Relaxed structures: Ia-3 In2O3(100) on Pbca HfO2(001)

1 cell of In2O3(100) on 2 of HfO2(001), with [010] along [010]; the film is strained by −0.8% and −1.8% in the plane and +1.3% along its normal. The learned potential PET-MAD placed the film on the substrate, for up to three pairs of terminations. DFT then relaxed up to 6 Å on each side of the interface, with the rest of the substrate held and the rest of the film rigid, and the same atoms of each slab alone.

The strained slab of Ia-3 In2O3(100) alone (64 In and 96 O atoms), relaxed in r2SCAN+rVV10:
160
Lattice="0 9.9676 0 -10.074 0 0 0 0 35.84" pbc="T T F"
O -3.392 5.217 6.542
O -8.162 0.015 6.609
In -4.714 4.127 7.648
In -9.085 8.659 7.79
In -7.117 1.057 8.026
In -2.181 6.005 8.023
O -0.792 7.843 8.481
O -5.546 2.418 8.631
O -8.026 7.219 8.847
O -8.388 2.604 8.881
O -6.012 5.188 8.876
O -5.628 9.68 8.878
O -3.309 4.368 9.13
O -0.681 5.078 9.214
O -3.307 7.228 9.311
O -8.398 9.866 9.447
In -7.072 3.783 10.009
In -9.476 6.456 10.118
In -6.887 8.519 10.141
In -4.672 0.969 10.194
In -1.951 8.466 10.217
In -4.509 5.81 10.271
In -9.32 1.466 10.378
In -1.856 3.849 10.427
O -0.605 9.951 11.146
O -3.397 2.323 11.178
O -8.456 4.966 11.199
O -5.543 7.321 11.281
O -3.308 9.582 11.435
O -6.026 0.109 11.614
O -7.859 2.329 11.631
O -0.603 2.673 11.591
O -5.721 4.546 11.627
O -0.918 7.197 11.562
O -2.945 5.108 11.71
O -8.274 7.691 11.656
In -2.012 1.113 12.411
In -6.995 6.144 12.438
In -9.132 3.684 12.79
In -4.169 3.675 12.792
In -9.802 8.634 12.752
In -4.798 8.665 12.765
In -6.972 1.176 13.152
In -1.93 6.179 13.171
O -5.66 2.735 13.919
O -0.624 4.599 13.919
O -3.265 7.719 13.918
O -8.302 9.583 13.918
O -0.978 0.098 13.997
O -2.91 2.253 13.997
O -7.947 5.082 13.997
O -6.015 7.236 13.997
O -8.405 2.355 14.357
O -3.368 4.978 14.357
O -0.52 7.339 14.357
O -5.557 9.963 14.357
In -9.499 0.835 15.353
In -4.463 1.515 15.353
In -6.981 3.667 15.353
In -1.944 3.667 15.353
In -9.5 5.819 15.352
In -4.462 6.499 15.352
In -6.981 8.65 15.353
In -1.944 8.651 15.353
O -0.519 2.354 16.348
O -5.557 4.98 16.348
O -8.406 7.338 16.348
O -3.368 9.963 16.348
O -7.947 0.098 16.708
O -6.015 2.253 16.708
O -0.978 5.081 16.708
O -2.91 7.237 16.708
O -3.266 2.734 16.786
O -8.302 4.6 16.786
O -5.66 7.718 16.786
O -0.624 9.583 16.786
In -1.944 1.175 17.582
In -6.981 6.159 17.582
In -9.836 3.667 17.924
In -4.799 3.667 17.923
In -9.164 8.651 17.923
In -4.127 8.651 17.924
In -6.981 1.175 18.265
In -1.944 6.159 18.265
O -2.91 0.098 19.139
O -0.978 2.252 19.139
O -8.302 2.735 19.061
O -3.265 4.599 19.061
O -6.015 5.081 19.14
O -7.948 7.237 19.139
O -0.623 7.719 19.061
O -5.661 9.583 19.061
O -5.557 2.355 19.499
O -0.52 4.979 19.499
O -3.368 7.339 19.499
O -8.405 9.962 19.499
In -4.463 0.835 20.494
In -9.499 1.515 20.494
In -6.981 3.667 20.495
In -1.944 3.667 20.495
In -4.462 5.819 20.495
In -9.5 6.499 20.495
In -6.981 8.65 20.495
In -1.944 8.651 20.495
O -3.369 2.354 21.49
O -8.405 4.979 21.49
O -5.556 7.338 21.49
O -0.52 9.963 21.49
O -6.015 0.098 21.85
O -7.948 2.253 21.85
O -0.623 2.734 21.928
O -5.66 4.6 21.928
O -2.91 5.082 21.85
O -0.978 7.236 21.85
O -8.303 7.718 21.928
O -3.265 9.584 21.928
In -1.944 1.176 22.684
In -6.981 6.159 22.709
In -9.199 3.675 23.071
In -4.116 3.667 23.054
In -4.763 8.644 23.072
In -9.846 8.652 23.053
In -6.98 1.175 23.427
In -1.944 6.16 23.38
O -1.019 0.043 24.179
O -2.865 2.308 24.181
O -0.654 4.618 24.172
O -3.23 7.704 24.172
O -5.63 2.707 24.345
O -7.999 5.117 24.297
O -5.961 7.203 24.297
O -8.329 9.61 24.346
O -3.373 4.966 24.593
O -0.511 7.354 24.592
O -5.608 0.003 24.691
O -8.351 2.349 24.689
In -9.709 0.864 25.551
In -4.25 1.49 25.554
In -6.994 3.759 25.574
In -9.6 5.854 25.624
In -4.357 6.468 25.624
In -6.963 8.56 25.575
In -2.033 3.743 25.729
In -1.85 8.579 25.728
O -0.537 2.444 26.447
O -3.351 9.873 26.445
O -5.609 5.022 26.512
O -8.347 7.296 26.517
O -3.307 2.634 27.01
O -0.894 5.132 26.982
O -2.982 7.185 26.978
O -0.578 9.689 27.008
O -8.145 4.411 27.364
O -5.802 7.905 27.361
In -6.975 6.16 27.529
In -1.939 1.178 28.026
In -10.007 3.656 28.079
In -3.942 8.659 28.081
O -0.756 2.355 29.297
O -3.112 9.958 29.296

The interface (56 Hf, 64 In and 208 O atoms), relaxed in r2SCAN+rVV10:
328
Lattice="0 9.9676 0 -10.074 0 0 0 0 56" pbc="T T F"
O -7.454 4.955 7.576
O -2.417 4.955 7.576
O -5.141 9.943 7.578
O -0.104 9.943 7.578
O -9.768 2.807 7.839
O -4.731 2.807 7.839
O -7.86 7.791 7.839
O -2.823 7.791 7.839
Hf -6.286 3.776 8.602
Hf -1.249 3.776 8.602
Hf -6.305 8.76 8.605
Hf -1.268 8.76 8.605
Hf -9.107 1.214 8.778
Hf -4.07 1.214 8.778
Hf -8.519 6.196 8.777
Hf -3.482 6.196 8.777
O -7.177 2.089 9.185
O -2.14 2.089 9.185
O -5.412 7.073 9.184
O -0.374 7.073 9.184
O -9.982 4.8 9.902
O -4.945 4.8 9.902
O -7.644 9.782 9.903
O -2.607 9.782 9.903
O -7.476 4.78 10.081
O -2.439 4.78 10.081
O -5.113 9.766 10.081
O -0.076 9.766 10.081
O -9.649 2.192 10.54
O -4.612 2.192 10.54
O -7.979 7.175 10.539
O -2.942 7.175 10.539
Hf -6.386 1.139 11.054
Hf -1.349 1.139 11.054
Hf -6.202 6.123 11.052
Hf -1.165 6.123 11.052
Hf -8.776 3.841 11.436
Hf -3.739 3.841 11.436
Hf -8.851 8.825 11.437
Hf -3.814 8.825 11.437
O -6.966 2.874 11.932
O -1.929 2.874 11.932
O -5.626 7.86 11.932
O -0.589 7.86 11.932
O -7.599 0.21 12.482
O -2.562 0.21 12.482
O -10.028 5.194 12.482
O -4.991 5.194 12.482
O -5.088 0.265 12.652
O -0.051 0.265 12.652
O -7.502 5.249 12.652
O -2.465 5.249 12.652
O -9.412 2.902 13.232
O -4.375 2.902 13.232
O -8.218 7.885 13.232
O -3.181 7.885 13.232
Hf -6.267 3.836 13.694
Hf -1.23 3.836 13.694
Hf -6.325 8.819 13.694
Hf -1.288 8.819 13.694
Hf -8.786 1.148 14.06
Hf -3.749 1.148 14.06
Hf -8.844 6.132 14.06
Hf -3.807 6.132 14.06
O -6.893 2.082 14.522
O -1.856 2.082 14.522
O -5.699 7.066 14.522
O -0.662 7.066 14.522
O -7.568 4.749 15.12
O -2.531 4.749 15.12
O -10.062 9.733 15.12
O -5.025 9.733 15.12
O -5.049 4.749 15.242
O -0.012 4.749 15.242
O -7.543 9.733 15.242
O -2.506 9.733 15.242
O -9.412 2.082 15.839
O -4.375 2.082 15.839
O -8.218 7.066 15.839
O -3.181 7.066 15.839
Hf -6.267 1.148 16.301
Hf -1.23 1.148 16.301
Hf -6.325 6.132 16.301
Hf -1.288 6.132 16.301
Hf -8.786 3.836 16.667
Hf -3.749 3.836 16.667
Hf -8.844 8.819 16.667
Hf -3.807 8.819 16.667
O -6.893 2.902 17.129
O -1.856 2.902 17.129
O -5.699 7.885 17.129
O -0.662 7.885 17.129
O -7.568 0.234 17.726
O -2.531 0.234 17.726
O -10.062 5.218 17.726
O -5.025 5.218 17.726
O -5.049 0.234 17.849
O -0.012 0.234 17.849
O -7.543 5.218 17.849
O -2.506 5.218 17.849
O -9.412 2.902 18.446
O -4.375 2.902 18.446
O -8.218 7.885 18.446
O -3.181 7.885 18.446
Hf -6.267 3.836 18.908
Hf -1.23 3.836 18.908
Hf -6.325 8.819 18.908
Hf -1.288 8.819 18.908
Hf -8.786 1.148 19.274
Hf -3.749 1.148 19.274
Hf -8.844 6.132 19.274
Hf -3.807 6.132 19.274
O -6.893 2.082 19.736
O -1.856 2.082 19.736
O -5.699 7.066 19.736
O -0.662 7.066 19.736
O -7.597 4.72 20.32
O -2.567 4.73 20.349
O -10.014 9.69 20.307
O -4.985 9.715 20.302
O -5.077 4.77 20.502
O -0.049 4.761 20.456
O -7.505 9.745 20.504
O -2.466 9.768 20.492
O -9.467 2.095 20.994
O -3.154 7.083 21.034
O -4.423 2.138 21.055
O -8.169 7.057 21.057
Hf -6.25 1.171 21.511
Hf -1.216 1.209 21.538
Hf -1.312 6.124 21.539
Hf -6.337 6.097 21.552
Hf -8.9 3.829 21.874
Hf -8.757 8.8 21.902
Hf -3.715 8.842 21.866
Hf -3.819 3.913 21.966
O -7.069 2.818 22.372
O -2.09 2.829 22.444
O -5.574 7.834 22.405
O -0.491 7.796 22.397
O -10.002 0.182 22.872
O -4.979 0.238 22.88
O -7.654 5.143 22.948
O -2.427 0.223 23.03
O -0.056 5.188 22.959
O -7.491 0.206 23.085
O -2.571 5.249 23.055
O -5.106 5.259 23.091
O -9.707 2.784 23.563
O -2.988 7.926 23.629
O -4.64 2.932 23.776
O -8.036 7.865 23.809
Hf -6.503 3.747 24.135
Hf -6.126 8.813 24.066
Hf -1.046 8.818 24.137
Hf -3.671 1.285 24.294
Hf -1.409 3.877 24.322
Hf -8.878 1.198 24.388
Hf -8.884 6.04 24.434
Hf -3.733 6.38 24.598
O -2.196 2.24 25.113
O -7.351 2.266 25.105
O -0.399 7.169 25.073
O -5.55 7.234 25.195
O -4.761 9.919 25.304
O -0.082 0.079 25.352
O -7.26 5.168 25.39
O -9.961 4.609 25.536
O -2.589 5.048 25.574
O -3.144 7.492 26.285
In -1.405 6.403 26.86
In -6.327 6.261 27.007
In -4.251 9.105 27.201
In -9.264 3.917 27.388
O -8.074 5.717 27.921
O -5.537 0.597 28.009
O -0.603 2.428 27.983
O -5.188 4.952 28.143
O -0.571 7.774 28.106
O -8.489 9.632 28.13
O -5.476 7.732 28.283
O -2.877 0.036 28.445
O -7.902 2.832 28.43
O -0.655 5.15 28.378
In -9.268 1.291 29.124
In -6.816 9.36 29.251
In -9.292 6.649 29.366
In -4.271 1.295 29.474
In -1.559 3.573 29.455
In -6.783 4.2 29.469
In -4.337 6.356 29.517
In -1.678 8.733 29.519
O -2.789 5.09 30.349
O -0.587 0.216 30.446
O -5.599 2.727 30.421
O -7.752 7.78 30.392
O -2.889 2.364 30.67
O -8.336 5.1 30.708
O -3.269 7.783 30.672
O -7.947 0.594 30.805
O -0.123 2.87 30.798
O -5.233 9.913 30.794
O -5.572 5.434 30.923
O -0.478 7.459 30.919
In -4.193 3.9 31.631
In -9.173 9.014 31.622
In -6.425 1.427 31.967
In -1.329 1.482 31.972
In -2.007 6.434 31.961
In -7.104 6.464 31.964
In -9.229 3.962 32.287
In -4.221 8.915 32.32
O -2.889 0.531 33.097
O -7.925 2.395 33.097
O -0.493 5.514 33.097
O -5.53 7.379 33.096
O -0.138 0.048 33.175
O -5.175 2.877 33.175
O -3.243 5.032 33.175
O -8.28 7.861 33.175
O -5.633 0.151 33.535
O -0.596 2.775 33.535
O -7.822 5.135 33.535
O -2.785 7.758 33.535
In -9.246 1.463 34.531
In -4.209 1.463 34.531
In -6.728 3.615 34.531
In -1.69 4.295 34.531
In -9.246 6.447 34.531
In -4.209 6.447 34.531
In -6.727 8.599 34.53
In -1.691 9.279 34.53
O -7.822 0.15 35.526
O -2.784 2.776 35.526
O -5.633 5.134 35.526
O -0.597 7.76 35.526
O -3.243 0.049 35.886
O -8.28 2.877 35.886
O -0.138 5.032 35.886
O -5.175 7.861 35.886
O -0.493 0.53 35.964
O -5.53 2.396 35.964
O -2.888 5.514 35.964
O -7.925 7.379 35.964
In -4.209 3.955 36.76
In -9.246 8.938 36.76
In -7.064 1.463 37.102
In -2.026 1.463 37.102
In -6.391 6.447 37.102
In -1.354 6.447 37.101
In -9.246 3.955 37.443
In -4.209 8.938 37.443
O -5.53 0.531 38.239
O -0.493 2.395 38.239
O -7.926 5.515 38.239
O -2.888 7.379 38.239
O -8.28 0.049 38.318
O -3.243 2.877 38.318
O -5.175 5.032 38.317
O -0.138 7.861 38.317
O -2.785 0.151 38.677
O -7.822 2.775 38.677
O -0.596 5.135 38.677
O -5.633 7.759 38.677
In -9.246 1.463 39.673
In -4.209 1.463 39.673
In -1.69 3.615 39.672
In -6.728 4.295 39.672
In -9.246 6.447 39.673
In -4.209 6.447 39.673
In -1.691 8.599 39.673
In -6.727 9.279 39.673
O -0.596 0.151 40.668
O -5.633 2.776 40.668
O -2.785 5.134 40.668
O -7.821 7.759 40.668
O -5.175 0.048 41.028
O -0.138 2.877 41.028
O -8.28 5.032 41.028
O -3.243 7.861 41.028
O -7.925 0.53 41.106
O -2.888 2.396 41.106
O -5.53 5.514 41.106
O -0.493 7.379 41.106
In -4.228 3.944 41.894
In -9.237 8.963 41.906
In -1.366 1.462 42.228
In -2.042 6.435 42.211
In -7.031 6.482 42.221
In -6.382 1.444 42.26
In -9.202 3.953 42.567
In -4.283 8.852 42.569
O -2.91 0.448 43.261
O -7.889 2.439 43.392
O -3.282 5.064 43.382
O -5.501 7.28 43.407
O -8.207 7.949 43.448
O -5.155 2.825 43.491
O -0.457 5.513 43.457
O -0.128 0.097 43.56
O -2.803 7.689 43.739
O -5.669 0.104 43.82
O -0.564 2.81 43.796
O -7.808 5.189 43.819
In -1.796 4.3 44.645
In -9.202 6.562 44.715
In -1.77 9.178 44.681
In -4.183 1.311 44.786
In -9.25 1.574 44.825
In -6.604 3.767 44.792
In -6.584 8.442 44.938
In -4.1 6.487 45.035
O -2.732 2.686 45.557
O -0.604 7.771 45.66
O -7.801 0.117 45.8
O -5.352 4.959 45.916
O -3.002 0.036 46.111
O -8.209 3.012 46.087
O -4.952 8.049 46.085
O -2.583 5.453 46.179
O -8.008 7.337 46.286
O -5.292 2.227 46.422
In -9.311 8.862 46.701
O -0.138 0.771 46.8
In -7.068 1.602 47.003
In -3.876 3.942 46.976
In -2.065 1.485 47.229
O -2.962 2.814 48.429

The strained slab of Ia-3 In2O3(100) alone (64 In and 96 O atoms), relaxed in r2SCAN+rVV10:
160
Lattice="0 9.9676 0 -10.074 0 0 0 0 35.84" pbc="T T F"
O -0.722 5.117 6.596
In -1.481 6.521 7.801
In -9.739 4.097 8.032
In -6.605 6.443 8.073
O -3.409 7.231 8.249
In -4.295 9.117 8.309
O -8.464 5.947 8.396
O -5.581 0.692 8.741
O -0.925 2.567 8.851
O -0.573 7.981 8.897
O -5.459 5.033 8.963
O -8.64 9.931 8.961
O -8.25 3.126 9.115
O -5.802 7.91 9.232
O -2.937 0.227 9.373
O -0.775 5.329 9.477
In -9.48 1.53 9.962
In -7.009 9.566 10.085
In -4.357 6.454 10.203
In -9.411 6.742 10.201
In -4.377 1.448 10.309
In -6.974 4.226 10.286
In -1.755 8.815 10.346
In -1.713 3.715 10.382
O -5.763 2.82 11.22
O -2.958 5.205 11.22
O -7.915 7.917 11.201
O -0.713 0.335 11.285
O -8.434 5.213 11.516
O -3.394 7.911 11.481
O -5.373 0.078 11.588
O -8.086 0.751 11.643
O -3.052 2.503 11.579
O -0.226 2.965 11.646
O -5.693 5.576 11.664
O -0.603 7.572 11.762
In -9.307 9.141 12.447
In -4.371 4.063 12.462
In -6.553 1.536 12.811
In -1.464 1.588 12.811
In -7.207 6.588 12.76
In -2.146 6.56 12.787
In -9.355 4.085 13.124
In -4.347 9.026 13.117
O -3.019 0.647 13.922
O -8.055 2.511 13.922
O -0.623 5.631 13.922
O -5.66 7.495 13.922
O -0.268 0.165 14
O -5.305 2.993 14
O -3.373 5.149 14.001
O -8.41 7.978 14
O -5.763 0.268 14.36
O -0.726 2.892 14.36
O -7.952 5.251 14.36
O -2.915 7.875 14.36
In -9.376 1.579 15.356
In -4.339 1.58 15.356
In -6.858 3.731 15.356
In -1.82 4.412 15.356
In -9.376 6.564 15.356
In -4.339 6.563 15.356
In -6.857 8.715 15.355
In -1.821 9.395 15.355
O -7.952 0.267 16.351
O -2.914 2.892 16.351
O -5.763 5.251 16.351
O -0.726 7.876 16.351
O -3.373 0.165 16.711
O -8.41 2.994 16.711
O -0.268 5.148 16.711
O -5.305 7.977 16.711
O -0.623 0.646 16.789
O -5.66 2.512 16.789
O -3.018 5.63 16.789
O -8.055 7.496 16.789
In -4.339 4.071 17.585
In -9.376 9.055 17.585
In -7.193 1.579 17.927
In -2.156 1.579 17.927
In -6.521 6.563 17.927
In -1.484 6.563 17.926
In -9.376 4.071 18.268
In -4.339 9.055 18.268
O -8.41 0.165 19.143
O -5.66 0.647 19.064
O -0.623 2.511 19.064
O -3.373 2.994 19.142
O -5.305 5.149 19.142
O -8.056 5.631 19.064
O -3.018 7.495 19.064
O -0.268 7.977 19.142
O -2.915 0.268 19.502
O -7.952 2.891 19.502
O -0.726 5.252 19.502
O -5.763 7.875 19.502
In -9.376 1.579 20.498
In -4.339 1.58 20.498
In -1.82 3.731 20.498
In -6.858 4.412 20.498
In -9.376 6.564 20.498
In -4.339 6.563 20.498
In -1.821 8.715 20.498
In -6.857 9.395 20.498
O -0.726 0.267 21.493
O -5.763 2.892 21.493
O -2.915 5.25 21.493
O -7.951 7.876 21.493
O -5.305 0.165 21.853
O -8.055 0.647 21.931
O -3.018 2.512 21.931
O -0.268 2.994 21.853
O -8.41 5.149 21.853
O -5.66 5.63 21.931
O -0.623 7.496 21.931
O -3.373 7.978 21.853
In -4.358 4.06 22.719
In -9.367 9.08 22.731
In -7.161 6.598 23.046
In -2.172 6.551 23.036
In -6.512 1.56 23.085
In -1.496 1.578 23.053
In -9.332 4.069 23.392
In -4.413 8.968 23.394
O -3.04 0.564 24.086
O -8.019 2.555 24.217
O -3.412 5.181 24.207
O -5.631 7.396 24.232
O -5.285 2.942 24.316
O -0.586 5.63 24.282
O -8.337 8.065 24.273
O -0.258 0.213 24.385
O -5.799 0.22 24.645
O -0.694 2.926 24.621
O -7.938 5.305 24.644
O -2.933 7.806 24.564
In -1.926 4.416 25.47
In -9.332 6.678 25.54
In -1.899 9.294 25.506
In -4.312 1.427 25.611
In -9.38 1.69 25.65
In -6.734 3.884 25.617
In -6.714 8.559 25.763
In -4.23 6.603 25.86
O -2.861 2.802 26.383
O -0.734 7.887 26.485
O -7.931 0.234 26.625
O -5.482 5.075 26.741
O -3.132 0.153 26.936
O -8.338 3.129 26.912
O -5.082 8.165 26.91
O -2.713 5.57 27.004
O -8.138 7.453 27.111
O -5.422 2.344 27.247
In -9.441 8.978 27.526
O -0.268 0.887 27.625
In -7.198 1.719 27.828
In -4.006 4.058 27.801
In -2.195 1.601 28.054
O -3.092 2.931 29.254
